Relaxed structures: GdNi2O4

In GdNi2O4, one Ni atom in 8 was replaced by Fe, Co or Zn. All runs used one cell of 28 atoms, in which the atoms and the lattice relaxed.

GdNi2O4 (I41/a), spin-polarized, relaxed in PBEsol:
{"group": "I4_1/a", "origin": 2, "cell": {"a": 5.573, "c": 9.515}, "sites": [["Gd", "4b", 0, 0.25, 0.625], ["Ni", "8c", 0, 0, 0], ["O", "16f", 0.1462, 0.0345, 0.8263]]}

Fe substituting for Ni in GdNi2O4 (I41/a), 1 in 8, spin-polarized, relaxed in PBEsol:
28
Lattice="-2.8001 2.8006 -4.7825 2.7658 -2.7678 -4.7418 -5.5914 -5.5937 -0.0008" pbc="T T T"
O -4.411 -4.787 -7.618
O -1.231 -0.798 -7.616
Gd -5.578 -2.788 -7.152
Gd -0.06 -2.779 -7.13
O -2.004 -3.983 -6.669
O -3.629 -1.585 -6.685
Ni -1.424 0.024 -5.974
Ni -4.218 -5.57 -5.948
Ni -1.42 -5.571 -5.922
O -4.785 -3.973 -5.215
O 0.784 -3.962 -5.211
O -6.419 -1.599 -5.241
O -0.841 -1.563 -5.227
Gd -2.785 -2.767 -4.766
Gd 2.733 -2.758 -4.744
O -4.026 -6.353 -4.279
O -1.614 -4.748 -4.28
O -4.006 -0.807 -4.309
O -1.588 0.852 -4.314
Fe -5.601 -4.186 -3.577
Ni -0.022 -4.173 -3.557
Ni -5.591 -1.407 -3.591
Ni -0.019 -1.372 -3.563
O -4.023 -3.63 -2.84
O -1.605 -1.971 -2.845
O -6.417 -4.399 -1.939
O 0.808 -1.179 -1.913
Ni -1.405 -2.79 -1.186

Co substituting for Ni in GdNi2O4 (I41/a), 1 in 8, spin-polarized, relaxed in PBEsol:
28
Lattice="-2.7909 2.7913 -4.7683 2.779 -2.7795 -4.7539 -5.5756 -5.5765 0" pbc="T T T"
O -4.38 -4.772 -7.614
O -1.208 -0.808 -7.611
Gd -5.563 -2.791 -7.142
Gd -0.024 -2.782 -7.135
O -1.98 -3.985 -6.674
O -3.606 -1.584 -6.679
Ni -1.402 0.014 -5.961
Ni -4.19 -5.568 -5.95
O -4.759 -3.984 -5.222
O 0.802 -3.977 -5.22
O -6.393 -1.597 -5.23
O -0.824 -1.575 -5.225
Gd -2.78 -2.778 -4.764
Gd 2.759 -2.769 -4.758
O -4 -6.364 -4.285
O -1.597 -4.753 -4.288
O -3.988 -0.811 -4.301
O -1.564 0.835 -4.308
Co -5.579 -4.179 -3.573
Ni -0.007 -4.176 -3.565
Ni -5.574 -1.402 -3.578
Ni -0.009 -1.378 -3.567
O -4.019 -3.616 -2.838
O -1.595 -1.97 -2.844
O -6.4 -4.374 -1.924
O 0.81 -1.184 -1.915
Ni -4.181 -2.795 -1.184
Ni -1.396 -2.786 -1.188

Zn substituting for Ni in GdNi2O4 (I41/a), 1 in 8, spin-polarized, relaxed in PBEsol:
28
Lattice="-2.7361 2.7608 -4.7751 2.7622 -2.7606 -4.7908 -5.6641 -5.6889 0.0157" pbc="T T T"
Ni -2.816 -4.215 -8.358
O -4.354 -4.945 -7.666
O -1.205 -0.822 -7.644
Gd -5.569 -2.884 -7.157
Gd -0.033 -2.796 -7.178
O -1.986 -4.035 -6.707
O -3.601 -1.643 -6.705
Ni -4.253 -5.668 -5.967
Ni -1.417 -0.028 -5.983
O -4.722 -4.014 -5.337
O 0.76 -4.003 -5.245
O -6.411 -1.693 -5.214
O -0.855 -1.612 -5.242
Gd -2.808 -2.85 -4.771
Gd 2.728 -2.763 -4.792
O -4.151 -6.391 -4.268
O -1.636 -4.825 -4.305
O -4.017 -0.869 -4.312
O -1.657 0.758 -4.337
Zn -5.634 -4.287 -3.571
Ni -0.052 -4.204 -3.587
Ni -0.025 -1.432 -3.592
O -3.946 -3.644 -2.822
O -1.586 -2.017 -2.847
O 0.808 -1.193 -1.944
O -6.545 -4.561 -1.806
Ni -4.186 -2.858 -1.176
Ni -1.433 -2.823 -1.192
